Relaxed point defects in InSiTe3 (P-31m)

Each is one defect in a periodic cell, named by the atoms that it adds and removes. Nearby atoms may have rearranged, and its site needn't be the most stable one. Unless it was free, the lattice is the bulk crystal's, which may come from another functional.

One Te vacancy (In10Si10Te29, charge +2), loosely relaxed in HSE06:
49
Lattice="-3.5382 -6.1283 7.2124 -10.6146 6.1283 0 -10.6146 -6.1283 -7.2124" pbc="T T T"
Si -11.191 -6.14 -6.082
Te -15.404 -2.08 -5.342
Te -11.821 -3.992 -5.163
Te -19.914 -1.904 -1.996
Te -16.514 -8.206 -1.854
Te -13.038 -6.11 -1.872
Te -16.523 -4.036 -1.866
Te -9.44 -4.017 -1.853
Te -5.951 -2.116 -1.945
Te -9.517 -0.014 -1.895
Te -12.939 -10.156 -1.783
Te -20.132 -6.129 -1.849
Te -12.959 -2.061 -1.845
Te -16.535 0.011 -1.841
Te -12.957 2.09 -1.84
Si -7.11 -0.027 -1.212
Si -17.71 -6.113 -1.145
Si -10.634 -6.086 -1.146
Si -14.149 0.009 -1.098
In -21.002 -3.817 -0.222
In -3.698 -2.106 -0.074
In -14.16 -8.105 0.043
In -14.129 -4.068 0.022
In -7.098 -4.1 0.022
In -10.625 -2.056 0.048
In -10.626 1.984 0.03
In -17.618 -2.022 0.062
Si -7.024 0.016 1.089
Si -10.589 -6.155 1.156
Si -17.727 -6.133 1.158
Si -14.138 0.01 1.205
Te -11.754 -8.279 1.835
Te -4.611 0.005 1.814
Te -8.213 2.117 1.796
Te -15.337 -6.121 1.907
Te -8.192 -6.141 1.905
Te -18.957 -4.075 1.883
Te -11.802 -4.102 1.928
Te -4.712 -4.033 1.931
Te -15.3 -2.085 1.946
Te -8.224 -2.029 1.892
Te -11.737 -0.007 1.935
Te -11.76 3.979 2.076
Te -9.343 -4.19 5.122
Te -5.851 -6.139 5.419
Te -12.916 -2.09 5.423
Si -14.048 -0.002 6.152
In -10.407 -2.306 6.973
In -7.126 -4.058 7.168

One Te vacancy (In10Si10Te29, charge +1, atomic moments summing to 0.5 μB), relaxed in HSE06:
49
Lattice="-3.5382 -6.1283 7.2124 -10.6146 6.1283 0 -10.6146 -6.1283 -7.2124" pbc="T T T"
In -14.123 -4.109 -7.196
Si -10.646 -6.132 -5.838
Te -15.432 -2.057 -5.36
Te -11.852 -4.028 -5.254
Te -19.951 -1.898 -2.02
Te -16.535 -8.205 -1.885
Te -20.147 -6.135 -1.873
Te -13.06 -6.13 -1.875
Te -16.554 -4.03 -1.894
Te -9.448 -4.013 -1.868
Te -12.982 -2.071 -1.875
Te -5.888 -2.093 -1.881
Te -16.557 0.006 -1.864
Te -9.505 0.001 -1.885
Te -12.974 2.073 -1.885
Te -12.975 -10.189 -1.79
Si -17.727 -6.118 -1.176
Si -10.656 -6.077 -1.158
Si -7.105 -0.028 -1.177
Si -14.165 0.006 -1.133
In -21.062 -3.826 -0.259
In -14.197 -8.154 0.044
In -14.154 -4.078 -0.009
In -7.08 -4.077 0.014
In -17.648 -2.023 0.033
In -10.644 -2.044 0.021
In -3.556 -2.048 -0.003
In -10.658 2.028 0.023
Si -10.606 -6.156 1.144
Si -17.749 -6.124 1.127
Si -7.059 0.015 1.126
Si -14.162 0.004 1.169
Te -11.768 -8.277 1.829
Te -18.996 -4.071 1.842
Te -8.26 2.118 1.811
Te -15.357 -6.104 1.877
Te -8.207 -6.14 1.878
Te -11.818 -4.102 1.904
Te -4.729 -4.045 1.905
Te -15.32 -2.094 1.91
Te -8.268 -2.039 1.895
Te -11.762 -0.021 1.899
Te -4.668 0.008 1.881
Te -11.844 4.023 1.955
Te -9.313 -4.203 5.174
Te -5.844 -6.133 5.413
Te -12.934 -2.058 5.438
Si -14.092 -0.003 6.28
In -10.435 -2.311 6.978

One Te vacancy (In10Si10Te29), relaxed in HSE06:
49
Lattice="-3.5382 -6.1283 7.2124 -10.6146 6.1283 0 -10.6146 -6.1283 -7.2124" pbc="T T T"
In -14.064 -4.142 -7.152
Si -10.234 -6.123 -5.718
Te -15.459 -2.047 -5.385
Te -11.804 -4.096 -5.314
Te -19.968 -1.911 -2.019
Te -16.547 -8.199 -1.902
Te -20.143 -6.127 -1.896
Te -13.061 -6.149 -1.852
Te -16.567 -4.021 -1.888
Te -9.447 -4.012 -1.861
Te -12.992 -2.088 -1.885
Te -5.862 -2.095 -1.85
Te -16.565 0.001 -1.858
Te -9.499 0.018 -1.862
Te -12.981 2.061 -1.901
Te -13.001 -10.215 -1.819
Si -17.732 -6.119 -1.189
Si -10.654 -6.079 -1.155
Si -7.1 -0.039 -1.15
Si -14.167 -0.003 -1.146
In -21.128 -3.849 -0.273
In -14.224 -8.217 0.044
In -14.165 -4.093 -0.011
In -7.057 -4.068 0.022
In -17.671 -2.03 0.036
In -10.646 -2.033 0.012
In -3.473 -2.009 0.027
In -10.667 2.087 0.032
Si -10.616 -6.157 1.147
Si -17.758 -6.122 1.114
Si -14.17 -0.001 1.155
Si -7.077 0.016 1.153
Te -11.773 -8.275 1.833
Te -19.028 -4.079 1.822
Te -8.266 2.123 1.834
Te -15.365 -6.115 1.864
Te -8.215 -6.138 1.872
Te -11.826 -4.099 1.903
Te -4.718 -4.043 1.892
Te -15.327 -2.098 1.901
Te -8.282 -2.052 1.893
Te -11.77 -0.021 1.878
Te -4.7 0.003 1.913
Te -11.799 4.104 1.88
Te -9.319 -4.2 5.233
Te -5.807 -6.129 5.408
Te -12.953 -2.03 5.42
Si -14.1 0.001 6.409
In -10.49 -2.275 6.985

One Te vacancy (In10Si10Te29, charge -2), relaxed in HSE06:
49
Lattice="-3.5382 -6.1283 7.2124 -10.6146 6.1283 0 -10.6146 -6.1283 -7.2124" pbc="T T T"
Si -10.182 -6.13 -5.902
Te -15.413 -2.026 -5.42
Te -11.672 -4.092 -5.346
Te -13.125 -10.188 -2.063
Te -20.073 -6.164 -2.002
Te -16.462 -8.175 -1.897
Te -13.003 -6.085 -1.871
Te -9.427 -4.061 -1.875
Te -16.555 -4.04 -1.882
Te -13.006 -2.08 -1.913
Te -5.879 -2.101 -1.866
Te -16.598 -0.046 -1.875
Te -9.488 0.062 -1.869
Te -12.99 2.053 -1.911
Te -20.172 -2.142 -1.783
Si -17.728 -6.139 -1.187
Si -14.194 -0.011 -1.171
Si -7.077 -0.024 -1.158
Si -10.623 -6.134 -1.105
In -17.504 -10.2 0.044
In -14.022 -8.258 -0.042
In -14.201 -4.106 0.014
In -7.074 -4.105 -0.001
In -17.875 -2.122 0.021
In -10.637 -2.004 -0.043
In -3.498 -2.026 0.034
In -10.66 2.12 -0.012
In -21.534 -4.424 0.353
Si -17.69 -6.092 1.119
Si -14.168 -0.005 1.13
Si -7.054 0.068 1.142
Si -10.648 -6.065 1.198
Te -15.283 -6.214 1.816
Te -8.224 2.205 1.782
Te -11.773 4.142 1.813
Te -8.234 -6.109 1.895
Te -4.781 -4.081 1.875
Te -11.802 -3.937 1.859
Te -15.373 -2.064 1.868
Te -8.254 -2.006 1.869
Te -11.769 0.038 1.85
Te -4.67 0.045 1.884
Te -18.769 -4.059 2.03
Te -11.884 -8.024 2.052
Te -9.317 -4.204 5.185
Te -12.963 -2.026 5.323
Te -5.9 -6.169 5.394
Si -14.126 0.05 6.224
In -10.439 -2.211 6.876

Te in place of one In atom (In19Si20Te61, charge +1), relaxed in r2SCAN+rVV10:
100
Lattice="10.6146 -6.1283 -7.2124 7.0764 12.2567 -7.2124 14.1528 0 7.2124" pbc="T T T"
Si 17.718 6.123 -13.265
Te 16.5 4.062 -12.523
Te 20.115 6.13 -12.533
Te 15.348 2.069 -9.121
Te 18.893 4.04 -9.115
Te 11.834 4.061 -9.126
Te 15.304 6.135 -9.125
Te 22.37 6.126 -9.103
Te 11.819 8.202 -9.107
Te 18.903 8.202 -9.107
Si 14.172 -0.021 -8.385
Si 10.615 6.13 -8.373
Si 17.702 6.125 -8.375
Si 24.769 6.119 -8.359
Te 10.629 -2.045 -7.215
In 17.704 2.046 -7.22
In 10.617 2.108 -7.23
In 14.167 4.094 -7.224
In 21.229 4.076 -7.215
In 14.16 8.165 -7.211
In 21.233 8.167 -7.206
In 10.63 10.195 -7.21
Si 14.155 0.016 -6.075
Si 21.235 0 -6.057
Si 10.623 6.133 -6.061
Si 17.695 6.123 -6.062
Si 24.766 6.124 -6.048
Te 9.389 -4.073 -5.279
Te 16.523 -4.048 -5.315
Te 13.006 -2.094 -5.291
Te 20.042 -2.077 -5.312
Te 16.549 -0.009 -5.323
Te 23.637 -0.005 -5.322
Te 9.482 0.057 -5.29
Te 12.944 2.084 -5.338
Te 20.025 2.075 -5.314
Te 27.106 2.065 -5.301
Te 16.493 4.042 -5.331
Te 23.569 4.047 -5.317
Te 9.411 4.067 -5.315
Te 5.943 6.123 -5.308
Te 13.023 6.121 -5.324
Te 20.094 6.123 -5.317
Te 27.169 6.106 -5.302
Te 9.417 8.21 -5.317
Te 16.493 8.202 -5.319
Te 23.574 8.212 -5.313
Te 12.964 10.176 -5.318
Te 18.879 -4.056 -1.895
Te 8.291 -2.093 -1.891
Te 15.356 -2.082 -1.897
Te 22.392 -2.106 -1.924
Te 4.692 -0.025 -1.907
Te 11.755 -0.007 -1.89
Te 18.844 -0.011 -1.896
Te 25.916 0.035 -1.945
Te 8.288 2.064 -1.904
Te 15.358 2.071 -1.904
Te 22.444 2.08 -1.899
Te 4.751 4.025 -1.901
Te 11.817 4.04 -1.894
Te 18.892 4.04 -1.893
Te 8.22 6.129 -1.9
Te 15.296 6.134 -1.894
Te 22.369 6.128 -1.904
Te 11.821 8.2 -1.898
Te 18.9 8.205 -1.885
Te 15.362 10.171 -1.887
Te 22.434 10.177 -1.896
Si 7.092 -0.011 -1.161
Si 14.157 0.001 -1.156
Si 21.238 0.017 -1.155
Si 10.622 6.126 -1.157
Si 17.695 6.126 -1.153
In 21.181 -4.12 0.014
In 10.626 -2.055 0.006
In 17.689 -2.054 0.003
In 3.608 2.006 -0.002
In 10.623 2.043 0.001
In 17.684 2.047 -0.005
In 7.102 4.084 -0.008
In 14.16 4.083 -0.01
In 21.229 4.099 -0.003
In 14.153 8.172 0
In 21.235 8.159 0.005
In 17.69 10.195 0.008
Si 7.092 -0.011 1.151
Si 14.155 -0.002 1.157
Si 21.223 -0.012 1.153
Si 17.698 6.12 1.16
Te 12.962 -2.078 1.9
Te 20.041 -2.088 1.9
Te 9.491 -0.004 1.891
Te 16.558 0.002 1.897
Te 12.962 2.085 1.891
Te 20.039 2.076 1.887
Te 16.498 4.043 1.894
Te 11.748 0.004 5.327
Te 15.4 2.037 5.281
Si 14.142 -0.012 6.062

Te in place of one In atom (In9Si10Te31, charge +1), relaxed in HSE06:
50
Lattice="-3.5382 -6.1283 7.2124 -10.6146 6.1283 0 -10.6146 -6.1283 -7.2124" pbc="T T T"
Si -10.595 -6.115 -6.053
Te -15.343 -2.071 -5.32
Te -18.809 0.014 -5.346
Te -11.822 -4.059 -5.247
Te -13.02 -6.088 -1.982
Te -12.945 -10.188 -1.914
Te -16.528 -8.213 -1.891
Te -20.079 -6.135 -1.892
Te -16.514 -4.027 -1.911
Te -9.451 -4.045 -1.88
Te -20.034 -2.074 -1.9
Te -5.903 -2.066 -1.893
Te -12.963 -2.035 -1.884
Te -16.567 0.023 -1.88
Te -9.495 0.008 -1.877
Te -12.975 2.098 -1.893
Si -17.683 -6.098 -1.156
Si -10.628 -6.135 -1.176
Si -7.099 0.004 -1.154
Si -14.173 0.032 -1.146
Te -14.156 -8.169 -0.015
In -21.172 -4.099 -0.015
In -7.076 -4.069 0.003
In -14.168 -4.006 -0.03
In -17.695 -2.011 -0.002
In -10.619 -2.024 0.012
In -3.554 -2.047 -0.01
In -10.616 2.047 -0.004
In -3.607 2.034 0.017
In -7.101 4.081 -0.002
Si -17.69 -6.138 1.142
Si -10.64 -6.105 1.126
Si -7.094 0.01 1.148
Si -14.157 0.019 1.155
Te -11.776 -8.215 1.883
Te -15.284 -6.086 1.866
Te -8.246 -6.121 1.869
Te -18.862 -4.052 1.887
Te -11.837 -4.042 1.87
Te -4.739 -4.037 1.887
Te -15.351 -2.053 1.891
Te -8.27 -2.068 1.895
Te -11.762 0.018 1.886
Te -4.694 -0.01 1.876
Te -8.278 2.088 1.891
Te -11.799 4.072 1.876
Te -5.968 -6.088 5.348
Te -9.464 -4.045 5.316
Te -12.979 -2.042 5.324
Si -14.188 0.019 6.073

In in place of one Te atom (In11Si10Te29, charge +3), relaxed in HSE06:
50
Lattice="-3.5382 -6.1283 7.2124 -10.6146 6.1283 0 -10.6146 -6.1283 -7.2124" pbc="T T T"
Si -10.578 -6.072 -5.839
Te -15.467 -2.146 -5.355
Te -11.784 -3.994 -5.213
In -18.712 0.702 -4.362
Te -19.896 -1.924 -2.099
Te -9.37 -4.084 -1.994
Te -13.041 -10.152 -1.893
Te -16.569 -8.224 -1.869
Te -20.153 -6.217 -1.947
Te -13.064 -6.138 -1.916
Te -16.616 -4.046 -1.854
Te -12.929 -2.11 -1.875
Te -5.853 -2.147 -1.888
Te -16.546 0.005 -1.864
Te -9.49 -0.035 -1.899
Te -12.933 2.086 -1.898
Si -10.644 -6.119 -1.252
Si -7.086 -0.086 -1.195
Si -14.106 -0.004 -1.197
Si -17.778 -6.149 -1.142
In -21.127 -3.883 -0.475
In -14.266 -8.125 0.002
In -14.164 -4.106 -0.021
In -7.045 -4.034 0.041
In -3.521 -2.076 0.019
In -17.652 -2.011 -0.008
In -10.632 2.037 0.013
In -3.521 1.975 0.019
In -10.692 -1.858 0.09
Si -10.559 -6.142 1.055
Si -14.21 -0.011 1.117
Si -7.046 -0.015 1.107
Si -17.834 -6.174 1.169
Te -11.781 -8.266 1.686
Te -8.18 -6.187 1.829
Te -11.774 -4.089 1.818
Te -8.25 2.085 1.793
Te -15.418 -6.095 1.884
Te -19.312 -4.233 1.858
Te -4.71 -4.04 1.902
Te -15.34 -2.123 1.88
Te -8.3 -2.061 1.861
Te -4.66 -0.025 1.888
Te -11.831 0.058 1.928
Te -11.689 4.067 2.032
Te -9.299 -4.263 5.158
Te -12.932 -2.093 5.399
Te -5.777 -6.164 5.49
Si -13.99 -0.002 6.266
In -10.441 -2.367 6.936

In in place of one Te atom (In11Si10Te29, charge +2, atomic moments summing to 0.6 μB), relaxed in HSE06:
50
Lattice="-3.5382 -6.1283 7.2124 -10.6146 6.1283 0 -10.6146 -6.1283 -7.2124" pbc="T T T"
Si -10.536 -6.094 -5.843
Te -15.506 -2.063 -5.379
Te -11.835 -4.014 -5.294
In -18.647 0.572 -4.349
Te -19.895 -1.881 -2.086
Te -20.143 -6.181 -1.957
Te -13.029 -10.178 -1.9
Te -16.575 -8.22 -1.897
Te -13.071 -6.132 -1.919
Te -9.412 -4.058 -1.928
Te -16.578 -4.028 -1.875
Te -12.956 -2.101 -1.876
Te -5.865 -2.126 -1.88
Te -9.504 -0.013 -1.901
Te -12.952 2.065 -1.891
Te -16.541 -0.02 -1.814
Si -17.752 -6.129 -1.185
Si -10.661 -6.104 -1.217
Si -7.103 -0.066 -1.194
Si -14.115 -0.01 -1.145
In -21.116 -3.861 -0.452
In -14.254 -8.153 -0.018
In -14.158 -4.106 -0.013
In -7.041 -4.05 0.043
In -3.506 -2.054 0.016
In -10.672 -1.949 0.041
In -10.648 2.044 0.024
In -3.517 1.973 0.019
In -17.653 -2.057 0.059
Si -10.576 -6.168 1.088
Si -17.798 -6.143 1.123
Si -7.062 -0.011 1.11
Si -14.172 -0.017 1.162
Te -11.777 -8.301 1.715
Te -19.16 -4.136 1.804
Te -8.259 2.092 1.797
Te -8.193 -6.161 1.856
Te -15.396 -6.114 1.864
Te -11.794 -4.12 1.852
Te -4.702 -4.049 1.906
Te -15.314 -2.123 1.915
Te -8.3 -2.06 1.869
Te -11.778 0.009 1.923
Te -4.682 -0.018 1.89
Te -11.779 4.061 1.959
Te -9.303 -4.248 5.159
Te -5.823 -6.158 5.421
Te -12.94 -2.067 5.399
Si -14.061 0.001 6.265
In -10.46 -2.342 6.921

In in place of one Te atom (In11Si10Te29, charge +1), relaxed in HSE06:
50
Lattice="-3.5382 -6.1283 7.2124 -10.6146 6.1283 0 -10.6146 -6.1283 -7.2124" pbc="T T T"
Si -10.436 -6.105 -5.83
Te -11.88 -4.05 -5.364
Te -15.558 -2.008 -5.386
In -18.524 0.577 -4.337
Te -19.903 -1.872 -2.082
Te -20.128 -6.149 -1.977
Te -13.041 -10.197 -1.906
Te -16.585 -8.214 -1.925
Te -13.071 -6.138 -1.902
Te -16.551 -4.027 -1.892
Te -9.436 -4.025 -1.892
Te -12.967 -2.112 -1.868
Te -5.882 -2.139 -1.884
Te -9.512 0.001 -1.89
Te -12.958 2.043 -1.89
Te -16.493 -0.042 -1.767
Si -17.739 -6.118 -1.208
Si -10.662 -6.092 -1.209
Si -7.115 -0.074 -1.188
Si -14.086 -0.025 -1.084
In -21.125 -3.853 -0.454
In -14.273 -8.189 -0.032
In -14.168 -4.114 0.001
In -7.035 -4.074 0.043
In -10.666 -1.993 0.034
In -3.497 -2.041 -0.001
In -3.509 1.95 0.001
In -10.659 2.059 0.036
In -17.614 -2.056 0.081
Si -10.595 -6.173 1.094
Si -17.791 -6.131 1.096
Si -7.087 -0.006 1.115
Si -14.148 -0.021 1.213
Te -11.788 -8.307 1.712
Te -19.083 -4.075 1.751
Te -8.262 2.104 1.81
Te -15.398 -6.134 1.86
Te -8.216 -6.146 1.864
Te -11.825 -4.14 1.877
Te -4.707 -4.053 1.911
Te -8.292 -2.07 1.867
Te -11.748 -0.015 1.929
Te -4.71 -0.021 1.871
Te -11.832 4.08 1.883
Te -15.292 -2.126 1.958
Te -9.331 -4.236 5.184
Te -5.837 -6.167 5.353
Te -12.955 -2.058 5.398
Si -14.113 -0.001 6.289
In -10.487 -2.299 6.922

In in place of one Te atom (In11Si10Te29, atomic moments summing to 0.6 μB), relaxed in HSE06:
50
Lattice="-3.5382 -6.1283 7.2124 -10.6146 6.1283 0 -10.6146 -6.1283 -7.2124" pbc="T T T"
In -14.138 -4.072 -7.184
Si -10.773 -6.153 -5.834
In -18.779 0.043 -5.784
Te -11.916 -4.008 -5.253
Te -15.296 -2.033 -5.293
Te -20.038 -6.107 -1.987
Te -16.496 -8.206 -1.9
Te -13.035 -6.138 -1.893
Te -9.443 -4.064 -1.921
Te -16.479 -4.044 -1.925
Te -12.957 -2.067 -1.897
Te -5.908 -2.06 -1.873
Te -20.015 -2.018 -1.935
Te -16.546 0.023 -1.906
Te -9.5 0.01 -1.888
Te -12.985 2.097 -1.893
Te -13.036 -10.255 -1.793
Si -17.675 -6.122 -1.19
Si -10.647 -6.113 -1.155
Si -14.149 0.013 -1.166
Si -7.118 0.001 -1.127
In -14.136 -8.214 0.009
In -14.128 -4.089 -0.02
In -7.103 -4.071 -0.012
In -20.981 -3.988 -0.046
In -3.598 -2.051 0.049
In -17.61 -2.031 -0.03
In -10.631 -2.009 -0.006
In -10.63 2.07 0.005
Si -17.645 -6.121 1.117
Si -10.6 -6.13 1.147
Si -14.158 0.002 1.138
Si -7.108 0.007 1.176
Te -15.244 -6.14 1.844
Te -8.193 -6.144 1.847
Te -11.762 -8.211 1.884
Te -4.795 -4.098 1.897
Te -18.726 -4.013 1.921
Te -11.779 -4.042 1.87
Te -15.317 -2.08 1.885
Te -8.298 -2.079 1.893
Te -11.767 0.02 1.88
Te -4.72 0.032 1.905
Te -8.295 2.092 1.88
Te -11.94 3.981 1.955
Te -9.409 -4.101 5.28
Te -6.016 -6.137 5.397
Te -13.065 -2.019 5.383
Si -14.281 -0.004 6.268
In -10.476 -2.132 7.089

In in place of one Te atom (In11Si10Te29, charge -1), relaxed in HSE06:
50
Lattice="-3.5382 -6.1283 7.2124 -10.6146 6.1283 0 -10.6146 -6.1283 -7.2124" pbc="T T T"
In -14.145 -4.035 -7.154
Si -10.74 -6.145 -5.913
In -18.774 0.018 -5.92
Te -11.88 -4.028 -5.268
Te -15.23 -2.04 -5.245
Te -20.041 -6.094 -2.008
Te -13.102 -10.239 -1.881
Te -16.498 -8.2 -1.894
Te -13.009 -6.134 -1.894
Te -16.478 -4.056 -1.916
Te -9.435 -4.067 -1.924
Te -20.046 -2.059 -1.891
Te -12.947 -2.061 -1.881
Te -5.905 -2.066 -1.865
Te -16.552 0.013 -1.916
Te -9.483 0.012 -1.878
Te -12.968 2.084 -1.879
Si -17.704 -6.128 -1.194
Si -14.158 0.016 -1.168
Si -10.633 -6.113 -1.14
Si -7.108 -0.008 -1.098
In -14.114 -8.238 -0.014
In -14.135 -4.097 -0.022
In -7.098 -4.092 -0.015
In -17.617 -2.048 -0.037
In -10.623 -1.991 0.005
In -10.576 2.103 0.004
In -20.994 -3.991 0.05
In -3.573 -2.054 0.056
Si -17.639 -6.122 1.114
Si -14.148 0.008 1.134
Si -10.618 -6.094 1.161
Si -7.111 -0.027 1.205
Te -8.209 -6.156 1.845
Te -15.226 -6.15 1.808
Te -11.784 -8.144 1.925
Te -4.794 -4.099 1.893
Te -18.653 -3.995 1.949
Te -11.786 -3.993 1.869
Te -15.324 -2.062 1.873
Te -8.277 -2.129 1.887
Te -4.718 0.006 1.917
Te -11.761 0.055 1.874
Te -8.294 2.023 1.947
Te -11.893 4.003 1.945
Te -9.454 -4.067 5.341
Te -13.175 -2.053 5.266
Te -6.074 -6.11 5.413
Si -14.299 -0.007 6.183
In -10.541 -2.126 7.154

In in place of one Te atom (In11Si10Te29, charge -2, atomic moments summing to 0.6 μB), relaxed in HSE06:
50
Lattice="-3.5382 -6.1283 7.2124 -10.6146 6.1283 0 -10.6146 -6.1283 -7.2124" pbc="T T T"
Si -10.498 -6.119 -5.964
Te -11.878 -4.069 -5.405
Te -15.303 -2.007 -5.35
In -18.587 0.004 -4.708
Te -19.888 -6.15 -2.235
Te -13.098 -10.231 -2.033
Te -16.421 -8.19 -1.92
Te -12.983 -6.135 -1.902
Te -9.401 -4.111 -1.927
Te -16.432 -4.032 -1.903
Te -20.083 -2.155 -1.87
Te -12.942 -2.067 -1.889
Te -5.918 -2.036 -1.87
Te -16.528 -0.004 -1.855
Te -9.483 0.03 -1.873
Te -12.979 2.071 -1.886
Si -10.603 -6.176 -1.154
Si -17.634 -6.123 -1.22
Si -14.128 -0.003 -1.121
Si -7.096 0.053 -1.119
In -21.277 -7.891 -0.109
In -21.316 -4.459 -0.071
In -14.082 -8.266 -0.038
In -14.122 -4.111 -0.002
In -7.063 -4.093 0.008
In -17.74 -2.096 -0.02
In -10.603 -2.018 -0.019
In -3.567 -2.011 0.006
In -10.586 2.127 -0.018
Si -10.627 -6.177 1.149
Si -17.625 -6.109 1.09
Si -14.137 -0.013 1.176
Si -7.122 0.061 1.181
Te -15.226 -6.172 1.814
Te -11.872 4.086 1.822
Te -11.813 -8.229 1.907
Te -8.231 -6.157 1.871
Te -18.779 -4.064 1.906
Te -4.757 -4.087 1.9
Te -11.768 -4.049 1.852
Te -15.349 -2.084 1.869
Te -8.261 -2.073 1.867
Te -11.739 0.015 1.88
Te -4.728 0.036 1.887
Te -8.313 2.142 1.902
Te -13.092 -2.014 5.241
Te -6.021 -6.123 5.335
Te -9.497 -3.987 5.344
Si -14.253 0.024 6.147
In -7.111 -4.035 7.174

In in place of one Te atom (In11Si10Te29, charge -3), relaxed in HSE06:
50
Lattice="-3.5382 -6.1283 7.2124 -10.6146 6.1283 0 -10.6146 -6.1283 -7.2124" pbc="T T T"
Si -10.431 -6.118 -6.047
Te -11.831 -4.104 -5.422
Te -15.202 -2.043 -5.27
In -18.545 0.005 -4.806
Te -19.924 -6.148 -2.201
Te -13.13 -10.209 -2.09
Te -16.442 -8.179 -1.912
Te -12.977 -6.129 -1.903
Te -16.443 -4.052 -1.901
Te -9.412 -4.099 -1.928
Te -20.093 -2.144 -1.866
Te -12.939 -2.062 -1.884
Te -5.908 -2.04 -1.86
Te -16.536 -0.012 -1.877
Te -9.463 0.024 -1.872
Te -12.962 2.062 -1.879
Si -17.675 -6.128 -1.203
Si -10.604 -6.163 -1.144
Si -14.139 0 -1.13
Si -7.084 0.045 -1.092
In -21.35 -4.4 -0.052
In -17.734 -10.133 -0.006
In -14.083 -8.277 -0.047
In -21.408 -7.877 -0.027
In -14.13 -4.108 0.001
In -7.06 -4.112 0.004
In -17.747 -2.112 -0.028
In -10.599 -2.008 -0.019
In -3.537 -2.012 0.007
In -10.529 2.147 -0.032
Si -17.626 -6.123 1.108
Si -10.638 -6.142 1.159
Si -14.129 -0.015 1.166
Si -7.122 0.006 1.209
Te -15.21 -6.171 1.792
Te -11.812 4.107 1.799
Te -11.831 -8.166 1.936
Te -8.239 -6.17 1.872
Te -18.714 -4.051 1.935
Te -4.75 -4.091 1.891
Te -11.768 -4.008 1.854
Te -15.375 -2.063 1.859
Te -8.252 -2.133 1.871
Te -11.736 0.042 1.87
Te -4.718 0.008 1.894
Te -8.318 2.041 1.965
Te -13.186 -2.046 5.118
Te -6.054 -6.091 5.345
Te -9.528 -3.965 5.407
Si -14.252 0.016 6.069

Si in place of one In atom (In9Si11Te30, charge +1), relaxed in r2SCAN+rVV10:
50
Lattice="-3.5382 -6.1283 7.2124 -10.6146 6.1283 0 -10.6146 -6.1283 -7.2124" pbc="T T T"
Si -10.584 -6.088 -6.077
Te -11.716 -3.911 -5.429
Te -15.333 -2.093 -5.319
Te -18.793 0.011 -5.343
Te -20.056 -6.176 -1.919
Te -9.482 -4.073 -1.92
Te -16.494 -4.043 -1.912
Te -20.021 -2.099 -1.897
Te -12.94 -2.094 -1.906
Te -5.922 -2.107 -1.924
Te -16.56 0.001 -1.882
Te -9.474 0.017 -1.883
Te -12.953 2.05 -1.917
Te -13.045 -10.032 -1.806
Te -16.334 -8.2 -1.814
Te -13.093 -6.273 -1.783
Si -17.653 -6.128 -1.158
Si -7.064 -0.005 -1.16
Si -10.636 -6.164 -1.149
Si -14.153 -0.019 -1.148
Si -14.154 -8.182 -0.01
In -21.163 -4.11 -0.011
In -7.098 -4.096 0.013
In -14.152 -4.05 0
In -3.551 -2.076 -0.016
In -17.679 -2.035 0.007
In -10.601 -2.024 0.014
In -10.605 2.074 -0.008
In -7.082 4.071 -0.008
Si -17.662 -6.161 1.148
Si -10.649 -6.125 1.156
Si -14.136 -0.007 1.164
Si -7.053 0.011 1.152
Te -11.95 -8.205 1.787
Te -15.202 -6.278 1.78
Te -8.256 -6.167 1.917
Te -18.817 -4.062 1.929
Te -4.736 -4.061 1.906
Te -11.816 -4.028 1.902
Te -15.345 -2.079 1.922
Te -8.229 -2.072 1.921
Te -11.739 0.045 1.911
Te -4.64 -0.012 1.882
Te -8.26 2.088 1.906
Te -11.79 4.109 1.907
Te -5.97 -6.137 5.311
Te -9.439 -4.041 5.286
Te -12.955 -2.006 5.278
Si -14.181 0.047 6.041
In -7.103 -4.1 7.193

Si in place of one In atom (In9Si11Te30, charge -1), relaxed in r2SCAN+rVV10:
50
Lattice="-3.5382 -6.1283 7.2124 -10.6146 6.1283 0 -10.6146 -6.1283 -7.2124" pbc="T T T"
Si -10.602 -6.097 -6.058
Te -11.755 -4.006 -5.292
Te -15.336 -2.054 -5.317
Te -18.812 -0.002 -5.331
Te -12.984 -10.135 -1.91
Te -16.451 -8.196 -1.905
Te -13.031 -6.166 -1.918
Te -20.089 -6.112 -1.896
Te -16.515 -4.053 -1.914
Te -9.421 -4.057 -1.921
Te -20.024 -2.069 -1.921
Te -12.95 -2.103 -1.91
Te -5.862 -2.076 -1.904
Te -16.537 -0.001 -1.892
Te -9.45 0.011 -1.896
Te -12.95 2.065 -1.895
Si -17.678 -6.141 -1.158
Si -10.638 -6.135 -1.174
Si -14.136 -0.019 -1.155
Si -7.048 0.012 -1.157
In -17.59 -10.164 0.007
In -21.212 -8.158 -0.013
Si -14.15 -8.165 -0.003
In -14.129 -4.162 -0.002
In -7.066 -4.093 -0.009
In -21.273 -4.046 -0.018
In -17.689 -2.064 -0.005
In -10.602 -2.053 -0.015
In -3.517 -2.046 0.012
In -10.586 2.051 0.011
Si -10.619 -6.148 1.135
Si -17.659 -6.117 1.151
Si -14.141 -0.02 1.154
Si -7.04 0.008 1.153
Te -11.829 -8.202 1.892
Te -15.267 -6.166 1.896
Te -8.207 -6.143 1.876
Te -4.727 -4.069 1.909
Te -18.891 -4.047 1.893
Te -11.76 -4.05 1.908
Te -15.318 -2.109 1.891
Te -8.231 -2.073 1.895
Te -11.736 -0.012 1.892
Te -4.637 0.018 1.888
Te -8.243 2.08 1.912
Te -11.773 4.063 1.913
Te -5.923 -6.141 5.314
Te -9.384 -4.043 5.317
Te -12.95 -2.063 5.315
Si -14.139 0.032 6.059
